Relaxed structures from a DFT study of O on C's site at the C core of the basal 30° Shockley partial in SiC (P63mc)

They can include metastable forms and reference structures, such as a clean host or a free molecule. Learned potentials proposed many of the starting structures, and made any amorphous part.

The defect in the dipole's cell (C447OSi448, charge +1, net moment 1 μB), relaxed in r2SCAN:
896
Lattice="19.1785 -20.1684 -0.681 18.2296 20.1684 0.7312 0 0 12.3107" pbc="T T T"
Si 20.816 -2.199 0.129
C 15.36 -0.332 0.062
Si 11.821 0.282 0.082
C 17.272 -17.957 0.193
Si 20.838 -17.333 0.196
C 20.891 -15.443 0.25
C 20.896 -5.353 0.239
Si 19.105 -4.729 0.225
C 19.049 -2.834 0.153
C 24.431 -2.8 0.183
Si 15.481 -2.222 0.183
Si 26.208 -2.137 0.195
C 15.553 -15.434 0.285
Si 19.115 -14.809 0.26
C 19.143 -12.914 0.29
C 24.5 -12.924 0.315
Si 15.585 -12.288 0.323
Si 20.926 -12.29 0.291
C 15.592 -10.402 0.322
C 20.933 -10.398 0.301
Si 17.369 -9.772 0.3
Si 22.714 -9.762 0.322
C 17.36 -7.878 0.282
C 22.706 -7.861 0.316
Si 15.581 -7.261 0.297
Si 20.919 -7.244 0.282
C 15.557 -5.373 0.267
Si 13.778 -4.754 0.309
Si 24.473 -4.696 0.276
C 13.724 -2.857 0.263
C 13.806 -12.902 0.363
C 10.257 -10.388 0.426
C 26.288 -10.403 0.384
Si 12.037 -9.773 0.374
C 12.033 -7.887 0.355
Si 10.256 -7.279 0.414
Si 26.285 -7.211 0.391
C 10.252 -5.396 0.422
C 26.28 -5.299 0.358
Si 10.228 -2.327 0.449
C 10.233 -0.503 0.435
Si 28.071 -9.767 0.451
C 28.067 -7.856 0.477
Si 8.474 -4.79 0.511
Si 29.895 -4.698 0.543
C 31.673 -5.351 0.597
C 8.476 -2.915 0.568
C 29.94 -2.801 0.603
C 3.228 -2.843 0.668
Si 5.006 -2.223 0.656
Si 31.754 -2.191 0.69
C 5.105 -0.328 0.743
C 31.881 -0.297 0.837
Si 3.34 0.312 0.773
Si 8.639 0.28 0.772
Si 35.422 0.321 0.839
Si 30.143 0.344 0.91
C 3.434 2.201 0.875
C 8.828 2.142 1.017
C 30.202 2.243 1.025
Si 7.041 2.805 0.954
Si 33.74 2.845 0.962
C 7.085 4.694 1.001
Si 5.3 5.344 0.968
Si 7.11 7.862 1.041
Si 28.48 2.972 1.141
Si 10.697 5.297 1.126
Si 32.018 5.374 1.069
C 10.689 7.21 1.124
C 28.491 4.829 1.162
Si 26.71 5.421 1.239
C 26.709 7.299 1.231
Si 12.472 7.853 1.204
Si 28.488 7.905 1.172
C 12.464 9.752 1.215
Si 24.927 10.4 1.227
C 24.93 12.285 1.222
Si 12.472 12.923 1.248
C 24.997 2.253 1.314
C 12.495 4.681 1.256
C 23.181 4.753 1.32
Si 16.077 5.349 1.323
Si 21.404 5.373 1.34
C 16.051 7.244 1.281
C 21.384 7.265 1.308
Si 17.828 7.876 1.302
Si 23.154 7.897 1.283
C 17.818 9.765 1.292
C 23.15 9.778 1.265
Si 14.249 10.389 1.261
Si 19.596 10.399 1.292
C 14.253 12.29 1.282
C 19.604 12.293 1.3
Si 17.827 12.915 1.309
Si 23.158 12.909 1.27
C 17.854 14.805 1.341
C 23.177 14.794 1.302
Si 16.081 15.438 1.34
Si 21.411 15.431 1.339
Si 25.072 0.353 1.435
C 14.338 2.188 1.419
C 19.702 2.215 1.423
Si 12.524 2.788 1.357
Si 17.915 2.836 1.421
Si 23.222 2.865 1.369
C 17.863 4.724 1.354
C 16.134 17.334 1.401
Si 17.923 17.964 1.419
C 23.34 -0.297 1.523
Si 19.8 0.32 1.526
C 18.006 19.859 1.497
C 18.046 -0.322 1.561
Si 14.462 0.298 1.597
C 19.934 -17.959 1.721
Si 18.168 -17.329 1.74
C 16.387 -2.846 1.721
C 21.728 -2.822 1.691
Si 18.147 -2.211 1.677
Si 23.5 -2.181 1.686
C 12.693 -0.36 1.695
C 18.217 -15.439 1.793
Si 16.447 -14.805 1.823
Si 21.79 -14.812 1.799
C 21.818 -12.914 1.829
Si 18.252 -12.29 1.833
C 18.26 -10.401 1.838
Si 20.039 -9.768 1.837
C 14.698 -7.884 1.845
C 20.03 -7.871 1.822
Si 18.248 -7.254 1.814
C 18.224 -5.364 1.776
C 23.581 -5.334 1.817
Si 16.441 -4.74 1.787
Si 21.782 -4.718 1.772
C 27.206 -2.721 1.815
Si 12.836 -2.244 1.812
C 16.472 -12.912 1.853
Si 12.924 -12.276 1.913
Si 23.605 -12.291 1.851
C 12.928 -10.397 1.904
C 23.61 -10.395 1.869
Si 14.705 -9.774 1.866
Si 25.393 -9.758 1.913
C 25.388 -7.848 1.919
Si 12.919 -7.275 1.883
Si 23.597 -7.23 1.86
C 12.903 -5.391 1.866
Si 27.191 -4.654 1.903
Si 9.365 -9.774 1.973
C 9.364 -7.894 1.959
Si 7.588 -7.28 2.025
Si 28.966 -7.223 2.033
Si 11.126 -4.785 1.961
C 11.094 -2.889 1.991
C 7.594 -5.405 2.053
C 28.975 -5.318 2.051
Si 5.834 -4.754 2.112
Si 7.64 -2.257 2.145
Si 29.052 -2.159 2.144
Si 32.581 -4.722 2.16
C 5.866 -2.86 2.177
C 32.633 -2.825 2.228
Si 2.35 -2.209 2.219
Si 34.432 -2.201 2.268
C 7.742 -0.361 2.269
C 2.43 -0.313 2.292
Si 0.671 0.319 2.316
Si 5.987 0.296 2.311
Si 27.634 0.55 2.347
C 34.523 -0.306 2.367
Si 32.763 0.329 2.403
Si 4.336 2.828 2.437
C 29.274 -0.292 2.454
C 6.113 2.183 2.455
C 32.846 2.22 2.496
C 4.391 4.718 2.49
Si 9.777 2.74 2.634
Si 31.093 2.861 2.566
C 9.79 4.651 2.632
C 31.126 4.751 2.614
Si 7.998 5.316 2.564
C 8.007 7.224 2.586
C 27.619 2.369 2.704
Si 29.37 5.419 2.693
C 29.377 7.297 2.702
Si 9.792 7.852 2.653
C 9.787 9.755 2.679
Si 11.57 10.393 2.745
Si 25.851 2.918 2.823
C 25.827 4.792 2.797
Si 13.396 5.331 2.797
Si 24.054 5.397 2.843
C 13.374 7.23 2.758
C 18.72 7.255 2.848
C 24.043 7.283 2.82
Si 15.154 7.866 2.808
Si 20.493 7.884 2.844
Si 25.818 7.904 2.776
C 15.144 9.758 2.806
C 20.486 9.771 2.829
C 25.815 9.78 2.758
Si 16.926 10.394 2.828
Si 22.262 10.402 2.809
C 11.57 12.3 2.772
C 16.932 12.291 2.843
C 22.269 12.292 2.812
Si 15.153 12.915 2.831
Si 20.495 12.914 2.84
C 11.602 2.132 2.891
C 22.354 2.23 2.927
Si 15.241 2.826 2.945
Si 20.575 2.847 2.948
C 15.19 4.713 2.864
C 20.526 4.736 2.89
Si 18.745 5.361 2.886
C 15.179 14.807 2.863
C 20.518 14.802 2.872
Si 18.749 15.436 2.889
C 18.798 17.33 2.947
C 26.052 -0.247 2.988
Si 22.443 0.335 3.042
C 17.037 2.206 2.971
C 15.411 -0.336 3.123
C 20.694 -0.311 3.085
Si 17.154 0.311 3.083
C 19.047 -2.834 3.231
Si 20.814 -2.199 3.208
C 17.272 -17.956 3.27
Si 20.832 -17.33 3.275
C 20.887 -15.44 3.328
Si 19.112 -14.808 3.338
C 15.567 -5.379 3.343
C 20.895 -5.353 3.318
Si 19.105 -4.729 3.304
C 13.753 -2.874 3.329
C 24.447 -2.787 3.259
Si 15.499 -2.224 3.253
Si 26.236 -2.117 3.279
Si 11.787 0.249 3.277
C 15.554 -15.434 3.362
C 13.807 -12.903 3.441
C 19.141 -12.913 3.368
C 24.499 -12.922 3.392
Si 15.586 -12.29 3.4
Si 20.925 -12.288 3.369
C 15.594 -10.405 3.399
C 20.932 -10.398 3.379
Si 17.371 -9.774 3.378
Si 22.714 -9.762 3.401
C 12.034 -7.896 3.432
C 17.364 -7.881 3.359
C 22.705 -7.862 3.394
Si 15.587 -7.265 3.374
Si 20.918 -7.244 3.36
C 26.282 -5.299 3.434
Si 13.79 -4.766 3.382
Si 24.479 -4.689 3.354
C 10.256 -10.389 3.504
C 26.288 -10.402 3.462
Si 12.038 -9.778 3.451
Si 28.071 -9.767 3.528
Si 10.252 -7.297 3.489
Si 26.285 -7.21 3.468
C 10.246 -5.429 3.498
C 28.067 -7.855 3.554
Si 8.476 -4.797 3.589
Si 29.894 -4.699 3.626
Si 10.231 -2.329 3.603
C 31.673 -5.351 3.675
C 8.474 -2.92 3.655
C 3.215 -2.845 3.744
C 29.936 -2.803 3.694
Si 4.988 -2.221 3.731
Si 31.749 -2.187 3.775
C 5.059 -0.326 3.815
Si 3.315 0.315 3.846
C 31.861 -0.293 3.934
Si 8.579 0.263 3.867
Si 35.425 0.321 3.916
Si 30.102 0.353 4.005
C 3.423 2.205 3.954
Si 7.029 2.808 4.03
Si 33.74 2.846 4.039
Si 5.296 5.348 4.045
C 10.212 -0.512 4.147
C 8.807 2.139 4.095
C 30.205 2.241 4.109
C 7.08 4.698 4.079
Si 32.019 5.374 4.146
Si 7.11 7.864 4.119
Si 28.474 2.928 4.228
C 28.486 4.804 4.244
Si 10.7 5.303 4.198
C 10.691 7.213 4.201
Si 28.487 7.906 4.25
C 12.502 4.687 4.326
Si 26.712 5.415 4.318
C 26.709 7.296 4.309
Si 12.473 7.854 4.282
C 12.465 9.753 4.293
C 23.149 9.777 4.343
Si 14.249 10.39 4.339
Si 24.926 10.398 4.305
C 24.929 12.281 4.302
Si 12.472 12.923 4.326
Si 23.157 12.906 4.348
C 24.996 2.262 4.388
Si 12.539 2.797 4.415
Si 23.223 2.866 4.444
C 17.863 4.725 4.433
C 23.181 4.754 4.397
Si 16.077 5.35 4.402
Si 21.404 5.373 4.417
C 16.051 7.245 4.359
C 21.383 7.265 4.385
Si 17.828 7.876 4.38
Si 23.153 7.896 4.361
C 17.818 9.765 4.369
Si 19.597 10.398 4.37
C 14.253 12.29 4.36
C 19.604 12.292 4.378
Si 17.827 12.915 4.387
C 17.854 14.804 4.419
C 23.172 14.79 4.379
Si 16.081 15.438 4.417
Si 21.407 15.43 4.416
Si 25.111 0.37 4.496
C 14.357 2.19 4.487
C 19.703 2.215 4.503
Si 17.917 2.836 4.5
C 16.135 17.333 4.479
Si 17.923 17.964 4.497
C 18.045 -0.32 4.648
C 23.359 -0.288 4.584
Si 14.54 0.297 4.647
Si 19.799 0.32 4.609
C 18.008 19.859 4.576
C 12.849 -0.372 4.728
C 19.933 -17.959 4.801
Si 18.166 -17.329 4.819
Si 21.784 -4.716 4.849
C 16.389 -2.845 4.803
C 21.731 -2.819 4.766
Si 18.148 -2.21 4.758
Si 23.504 -2.173 4.759
C 18.216 -15.439 4.872
Si 16.446 -14.806 4.902
Si 21.787 -14.809 4.877
C 16.471 -12.912 4.932
C 21.817 -12.913 4.907
Si 18.252 -12.29 4.912
Si 23.605 -12.292 4.93
C 18.26 -10.402 4.917
C 23.61 -10.396 4.947
Si 14.709 -9.78 4.943
Si 20.039 -9.768 4.916
C 14.707 -7.895 4.922
C 20.031 -7.872 4.901
Si 18.249 -7.254 4.892
Si 23.598 -7.23 4.936
C 12.93 -5.423 4.94
C 18.225 -5.365 4.855
C 23.582 -5.334 4.892
Si 16.442 -4.741 4.866
C 27.197 -2.731 4.896
Si 12.879 -2.266 4.87
Si 12.925 -12.276 4.99
C 12.929 -10.397 4.983
Si 25.394 -9.758 4.992
C 9.363 -7.895 5.042
C 25.388 -7.847 4.997
Si 12.933 -7.293 4.958
Si 11.158 -4.846 5.016
Si 27.188 -4.657 4.981
C 11.172 -3.015 5.021
Si 9.364 -9.775 5.053
Si 7.587 -7.282 5.103
Si 28.965 -7.225 5.112
C 7.589 -5.406 5.13
C 28.973 -5.322 5.129
Si 5.826 -4.758 5.187
Si 32.583 -4.723 5.237
C 5.842 -2.87 5.25
Si 7.598 -2.253 5.205
Si 29.023 -2.147 5.223
C 32.638 -2.828 5.304
Si 2.349 -2.209 5.299
Si 34.435 -2.201 5.345
C 7.608 -0.359 5.318
C 2.431 -0.313 5.38
C 34.531 -0.306 5.442
Si 0.67 0.319 5.399
Si 5.92 0.305 5.38
C 29.162 -0.262 5.516
Si 32.776 0.331 5.472
C 6.098 2.189 5.531
Si 4.329 2.835 5.514
C 32.85 2.221 5.574
Si 31.097 2.863 5.64
C 4.388 4.722 5.568
Si 8.002 5.314 5.637
Si 9.798 2.744 5.684
C 9.797 4.653 5.703
C 31.127 4.752 5.691
C 8.008 7.223 5.663
Si 9.793 7.852 5.731
C 27.59 2.373 5.778
Si 29.372 5.421 5.763
C 13.373 7.227 5.838
C 29.377 7.298 5.777
C 9.787 9.755 5.757
C 25.815 9.779 5.837
Si 11.57 10.393 5.823
C 11.57 12.3 5.85
C 10.245 -0.518 5.899
C 11.638 2.152 5.944
Si 25.836 2.929 5.898
C 15.189 4.712 5.944
C 25.821 4.799 5.876
Si 13.395 5.326 5.875
Si 24.05 5.4 5.921
C 18.72 7.255 5.926
C 24.041 7.285 5.898
Si 15.154 7.865 5.887
Si 20.494 7.884 5.922
Si 25.817 7.903 5.853
C 15.143 9.757 5.884
C 20.486 9.77 5.907
Si 16.925 10.394 5.906
Si 22.262 10.402 5.888
C 16.932 12.29 5.921
C 22.268 12.291 5.891
Si 15.153 12.915 5.909
Si 20.495 12.914 5.919
C 15.18 14.807 5.941
C 25.946 -0.284 6.045
C 22.358 2.23 6.005
Si 15.239 2.825 6.021
Si 20.578 2.847 6.027
C 20.527 4.736 5.969
Si 18.746 5.361 5.965
C 20.518 14.802 5.951
Si 18.749 15.436 5.968
C 18.797 17.331 6.027
Si 22.456 0.336 6.112
Si 27.589 0.554 6.14
C 17.035 2.206 6.052
C 15.404 -0.333 6.224
C 20.704 -0.311 6.163
Si 11.873 0.267 6.164
Si 17.152 0.312 6.176
C 17.271 -17.957 6.349
C 19.05 -2.833 6.311
C 24.43 -2.799 6.338
Si 15.501 -2.222 6.337
Si 20.817 -2.199 6.286
Si 20.834 -17.331 6.354
C 15.553 -15.434 6.441
C 20.888 -15.442 6.406
Si 19.113 -14.808 6.416
C 19.142 -12.913 6.446
Si 20.926 -12.289 6.448
C 17.364 -7.88 6.438
Si 20.919 -7.244 6.438
C 15.567 -5.378 6.423
C 20.896 -5.353 6.396
Si 19.106 -4.729 6.382
Si 24.473 -4.696 6.432
C 13.753 -2.87 6.416
Si 26.208 -2.137 6.351
C 13.806 -12.903 6.52
C 24.502 -12.927 6.47
Si 15.585 -12.289 6.48
C 15.593 -10.404 6.48
C 20.933 -10.398 6.458
C 26.288 -10.404 6.54
Si 12.037 -9.777 6.53
Si 17.371 -9.774 6.457
Si 22.714 -9.763 6.479
C 12.034 -7.893 6.51
C 22.706 -7.861 6.472
Si 15.586 -7.265 6.451
Si 26.285 -7.211 6.547
C 26.28 -5.299 6.513
Si 13.79 -4.764 6.458
Si 10.251 -2.323 6.477
C 10.257 -10.389 6.583
Si 28.071 -9.767 6.606
C 28.067 -7.856 6.632
Si 10.253 -7.292 6.571
C 10.25 -5.418 6.574
Si 8.48 -4.788 6.651
Si 29.895 -4.698 6.699
C 8.49 -2.906 6.695
Si 8.666 0.249 6.749
C 31.673 -5.351 6.752
C 3.219 -2.845 6.826
C 29.94 -2.801 6.759
Si 4.992 -2.223 6.81
Si 31.754 -2.191 6.846
C 5.069 -0.328 6.914
Si 3.32 0.314 6.939
C 31.881 -0.297 6.993
Si 35.422 0.321 6.997
C 3.426 2.203 7.034
Si 30.143 0.344 7.065
C 8.85 2.114 7.145
Si 7.048 2.791 7.093
Si 33.74 2.845 7.118
Si 5.302 5.34 7.12
C 30.203 2.243 7.18
C 7.091 4.684 7.152
Si 32.018 5.374 7.225
Si 7.111 7.861 7.196
Si 28.48 2.972 7.297
C 28.491 4.828 7.318
Si 10.699 5.299 7.275
C 10.69 7.21 7.28
Si 28.488 7.904 7.328
C 12.496 4.679 7.41
Si 26.71 5.42 7.395
C 16.051 7.244 7.437
C 26.708 7.299 7.387
Si 12.473 7.854 7.36
Si 23.154 7.896 7.439
C 12.465 9.752 7.371
C 17.818 9.764 7.447
C 23.149 9.777 7.422
Si 14.249 10.39 7.416
Si 19.596 10.398 7.448
Si 24.926 10.399 7.384
C 14.253 12.29 7.437
C 24.929 12.283 7.382
Si 12.472 12.923 7.403
Si 23.157 12.907 7.427
C 24.997 2.253 7.47
Si 12.531 2.787 7.487
Si 23.222 2.865 7.525
C 17.863 4.725 7.511
C 23.181 4.753 7.476
Si 16.077 5.349 7.48
Si 21.404 5.373 7.496
C 21.383 7.265 7.464
Si 17.828 7.876 7.458
C 19.604 12.292 7.457
Si 17.827 12.915 7.465
C 17.853 14.804 7.497
C 23.174 14.791 7.46
Si 16.081 15.438 7.496
Si 21.408 15.43 7.495
Si 25.072 0.353 7.591
C 14.341 2.187 7.567
C 19.702 2.215 7.581
Si 17.916 2.837 7.579
C 16.134 17.334 7.558
Si 17.922 17.964 7.577
C 18.05 -0.321 7.728
C 23.34 -0.297 7.679
Si 14.475 0.299 7.727
Si 19.803 0.321 7.688
C 18.005 19.859 7.658
C 21.728 -2.822 7.848
Si 18.149 -2.21 7.838
Si 23.5 -2.181 7.842
C 12.694 -0.361 7.793
C 19.935 -17.96 7.88
Si 18.168 -17.329 7.897
C 18.217 -15.44 7.95
C 18.224 -5.364 7.933
Si 16.442 -4.74 7.945
Si 21.782 -4.718 7.929
C 16.389 -2.845 7.884
Si 12.852 -2.248 7.938
Si 16.447 -14.805 7.98
Si 21.793 -14.815 7.954
C 16.472 -12.912 8.01
C 21.821 -12.917 7.984
Si 18.253 -12.29 7.99
Si 23.608 -12.295 8.007
C 18.26 -10.402 7.995
C 23.611 -10.398 8.025
Si 14.704 -9.773 8.021
Si 20.039 -9.768 7.993
C 14.696 -7.881 8
C 20.03 -7.872 7.979
Si 12.918 -7.271 8.035
Si 18.248 -7.253 7.97
Si 23.598 -7.23 8.016
C 12.902 -5.382 8.017
C 23.581 -5.334 7.973
C 27.206 -2.721 7.97
Si 12.924 -12.275 8.069
C 12.928 -10.395 8.062
Si 9.365 -9.773 8.131
Si 25.394 -9.76 8.069
C 9.364 -7.892 8.12
C 25.388 -7.848 8.075
Si 11.127 -4.776 8.084
Si 27.191 -4.654 8.058
C 11.091 -2.851 8.076
Si 7.59 -7.275 8.18
Si 28.966 -7.223 8.189
C 7.6 -5.392 8.205
C 28.975 -5.318 8.206
Si 5.836 -4.752 8.263
Si 32.581 -4.722 8.316
C 5.875 -2.857 8.322
Si 7.65 -2.256 8.26
Si 29.052 -2.159 8.299
C 32.633 -2.825 8.384
Si 2.351 -2.209 8.378
Si 34.432 -2.201 8.424
C 7.812 -0.365 8.355
Si 6.016 0.29 8.435
C 2.431 -0.314 8.462
C 34.522 -0.306 8.524
Si 0.672 0.318 8.479
Si 27.635 0.55 8.502
C 29.274 -0.293 8.609
Si 32.763 0.33 8.559
C 6.131 2.172 8.603
Si 4.345 2.822 8.588
C 4.398 4.711 8.645
C 32.846 2.22 8.652
Si 31.093 2.861 8.722
Si 8.003 5.308 8.713
C 8.009 7.217 8.741
Si 9.788 2.733 8.754
C 9.794 4.64 8.78
C 31.126 4.751 8.77
Si 29.37 5.419 8.849
Si 9.792 7.85 8.809
C 9.787 9.753 8.835
C 27.619 2.369 8.859
C 13.373 7.227 8.914
C 29.377 7.297 8.859
Si 25.818 7.904 8.932
C 25.816 9.78 8.915
Si 11.569 10.392 8.9
C 11.569 12.299 8.927
C 11.602 2.115 9.033
Si 25.851 2.918 8.979
C 15.187 4.71 9.02
C 20.526 4.736 9.047
C 25.827 4.792 8.952
Si 13.394 5.328 8.952
Si 18.745 5.361 9.043
Si 24.054 5.397 8.999
C 18.72 7.254 9.004
C 24.043 7.283 8.975
Si 15.154 7.865 8.964
Si 20.493 7.884 9
C 15.143 9.757 8.961
C 20.486 9.771 8.985
Si 16.925 10.394 8.984
Si 22.262 10.402 8.965
C 16.932 12.29 8.998
C 22.268 12.292 8.969
Si 15.152 12.915 8.986
Si 20.495 12.914 8.997
C 15.179 14.807 9.019
C 20.518 14.802 9.029
Si 18.749 15.436 9.046
C 26.053 -0.247 9.144
C 17.029 2.204 9.128
C 22.353 2.23 9.084
Si 15.235 2.824 9.1
Si 20.575 2.848 9.105
C 18.799 17.33 9.105
C 20.695 -0.311 9.245
Si 17.138 0.31 9.243
Si 22.444 0.335 9.199
C 15.377 -0.334 9.284
Si 11.843 0.266 9.309
C 17.272 -17.957 9.426
Si 20.84 -17.335 9.43
C 19.047 -2.834 9.391
C 24.447 -2.787 9.415
Si 15.488 -2.223 9.41
Si 20.814 -2.199 9.366
Si 26.236 -2.117 9.434
C 15.554 -15.434 9.518
C 20.892 -15.445 9.483
Si 19.115 -14.81 9.493
C 19.143 -12.915 9.524
C 24.505 -12.931 9.548
Si 20.927 -12.291 9.524
C 20.933 -10.399 9.535
Si 17.369 -9.772 9.534
C 17.36 -7.878 9.515
C 22.705 -7.863 9.55
Si 15.582 -7.26 9.529
Si 20.918 -7.244 9.516
C 15.559 -5.373 9.499
C 20.895 -5.353 9.474
Si 13.781 -4.755 9.536
Si 19.105 -4.729 9.461
Si 24.479 -4.689 9.509
C 13.73 -2.859 9.485
C 13.807 -12.902 9.597
Si 15.586 -12.288 9.557
C 15.592 -10.401 9.556
C 26.289 -10.405 9.617
Si 12.037 -9.772 9.607
Si 22.714 -9.764 9.556
C 12.033 -7.885 9.587
Si 10.255 -7.28 9.643
Si 26.285 -7.211 9.623
C 10.253 -5.394 9.646
C 26.282 -5.299 9.589
O 10.245 -0.528 9.619
C 10.257 -10.385 9.661
Si 28.071 -9.768 9.683
C 28.067 -7.856 9.709
Si 8.482 -4.782 9.737
Si 10.244 -2.349 9.655
C 31.672 -5.351 9.83
Si 29.893 -4.7 9.781
C 8.495 -2.878 9.79
C 29.936 -2.803 9.849
C 3.23 -2.842 9.899
Si 5.009 -2.222 9.883
Si 31.748 -2.187 9.93
Si 8.633 0.249 9.942
C 5.117 -0.328 9.968
Si 3.345 0.311 10.004
C 31.861 -0.293 10.089
Si 35.424 0.321 10.073
C 3.438 2.199 10.108
Si 30.102 0.352 10.161
C 8.869 2.088 10.232
Si 7.05 2.783 10.177
Si 33.74 2.846 10.194
C 7.098 4.675 10.232
Si 5.306 5.335 10.199
C 30.205 2.241 10.264
Si 32.019 5.375 10.302
Si 7.112 7.86 10.274
Si 28.474 2.928 10.383
C 28.486 4.804 10.399
Si 10.696 5.296 10.354
C 10.689 7.207 10.356
Si 12.472 7.852 10.437
Si 28.487 7.908 10.405
C 12.464 9.751 10.448
C 24.997 2.262 10.544
C 12.495 4.68 10.479
Si 26.712 5.416 10.473
C 16.05 7.243 10.515
C 21.384 7.266 10.541
C 26.71 7.297 10.464
Si 17.827 7.875 10.536
Si 23.154 7.897 10.516
C 17.817 9.764 10.525
C 23.15 9.778 10.499
Si 14.248 10.389 10.494
Si 19.596 10.398 10.525
Si 24.927 10.401 10.46
C 14.253 12.29 10.515
C 19.603 12.292 10.534
C 24.93 12.286 10.456
Si 12.472 12.923 10.481
Si 17.827 12.914 10.543
Si 23.158 12.909 10.503
C 23.178 14.796 10.534
C 14.338 2.187 10.644
Si 12.528 2.795 10.581
Si 23.223 2.866 10.6
C 17.861 4.724 10.589
C 23.181 4.755 10.553
Si 16.075 5.348 10.558
Si 21.404 5.373 10.573
C 17.854 14.804 10.575
Si 16.081 15.438 10.573
Si 21.411 15.432 10.571
C 16.135 17.333 10.635
C 23.361 -0.288 10.739
Si 25.112 0.37 10.651
C 19.698 2.215 10.659
Si 17.912 2.835 10.657
Si 17.924 17.964 10.654
C 18.007 19.859 10.734
C 18.032 -0.321 10.803
Si 14.477 0.297 10.804
Si 19.792 0.32 10.765
C 21.732 -2.82 10.922
Si 18.141 -2.21 10.915
Si 23.505 -2.173 10.914
C 12.717 -0.36 10.864
C 19.938 -17.961 10.955
Si 18.169 -17.33 10.973
C 18.218 -15.441 11.027
Si 21.793 -14.814 11.032
Si 18.246 -7.253 11.048
C 18.22 -5.363 11.01
C 23.582 -5.335 11.047
Si 16.436 -4.738 11.023
Si 21.784 -4.716 11.005
C 16.377 -2.842 10.96
Si 12.85 -2.249 11.028
Si 16.447 -14.806 11.057
C 16.472 -12.912 11.087
C 21.821 -12.917 11.062
Si 12.925 -12.274 11.145
Si 18.253 -12.29 11.067
Si 23.607 -12.294 11.084
C 12.928 -10.393 11.138
C 18.26 -10.401 11.072
C 23.611 -10.398 11.101
Si 14.705 -9.773 11.099
Si 20.039 -9.768 11.07
Si 25.394 -9.759 11.146
C 14.698 -7.883 11.078
C 20.029 -7.871 11.056
Si 12.921 -7.273 11.115
Si 23.598 -7.23 11.091
C 12.907 -5.389 11.097
Si 27.188 -4.657 11.136
C 27.197 -2.731 11.051
Si 9.366 -9.768 11.208
C 9.367 -7.883 11.195
C 25.388 -7.848 11.152
Si 11.134 -4.791 11.174
C 11.109 -2.9 11.173
Si 7.59 -7.274 11.255
Si 28.965 -7.225 11.267
C 7.598 -5.393 11.28
C 28.973 -5.322 11.285
Si 5.833 -4.753 11.342
Si 32.583 -4.723 11.392
C 5.868 -2.861 11.403
Si 7.636 -2.258 11.374
Si 29.022 -2.147 11.378
C 32.638 -2.828 11.459
Si 2.357 -2.209 11.453
Si 34.434 -2.201 11.5
C 7.768 -0.366 11.464
C 2.446 -0.314 11.53
Si 5.999 0.296 11.53
C 34.529 -0.306 11.597
Si 0.678 0.317 11.552
Si 32.775 0.331 11.627
C 29.162 -0.262 11.671
C 6.128 2.178 11.685
C 32.85 2.221 11.729
Si 4.344 2.824 11.668
C 4.397 4.713 11.723
Si 31.097 2.864 11.795
C 31.127 4.752 11.846
Si 8.002 5.31 11.796
C 8.008 7.219 11.819
C 27.59 2.373 11.933
Si 9.799 2.735 11.865
C 9.793 4.644 11.86
Si 29.372 5.421 11.918
C 29.378 7.299 11.932
Si 9.792 7.849 11.886
C 9.787 9.753 11.912
C 25.821 4.799 12.031
Si 13.391 5.324 12.033
C 13.372 7.225 11.992
Si 15.153 7.864 12.042
Si 25.818 7.905 12.008
C 15.143 9.757 12.039
C 25.817 9.783 11.991
Si 11.569 10.392 11.978
Si 22.262 10.403 12.043
C 11.569 12.299 12.005
C 22.269 12.293 12.045
C 11.625 2.155 12.112
Si 25.837 2.929 12.054
C 15.185 4.709 12.098
C 20.527 4.736 12.123
Si 18.746 5.361 12.119
Si 24.051 5.401 12.076
C 18.721 7.254 12.081
C 24.042 7.286 12.053
Si 20.494 7.884 12.078
C 20.486 9.771 12.062
Si 16.925 10.393 12.061
C 16.932 12.29 12.076
Si 15.153 12.914 12.064
Si 20.495 12.915 12.073
C 15.18 14.806 12.096
C 20.52 14.803 12.105
Si 18.751 15.436 12.123
C 25.947 -0.284 12.2
C 17.026 2.204 12.206
C 22.357 2.23 12.16
Si 15.23 2.822 12.182
Si 20.577 2.847 12.181
C 18.803 17.331 12.181
C 20.703 -0.312 12.315
Si 17.128 0.311 12.325
Si 22.455 0.336 12.265
Si 27.589 0.554 12.296
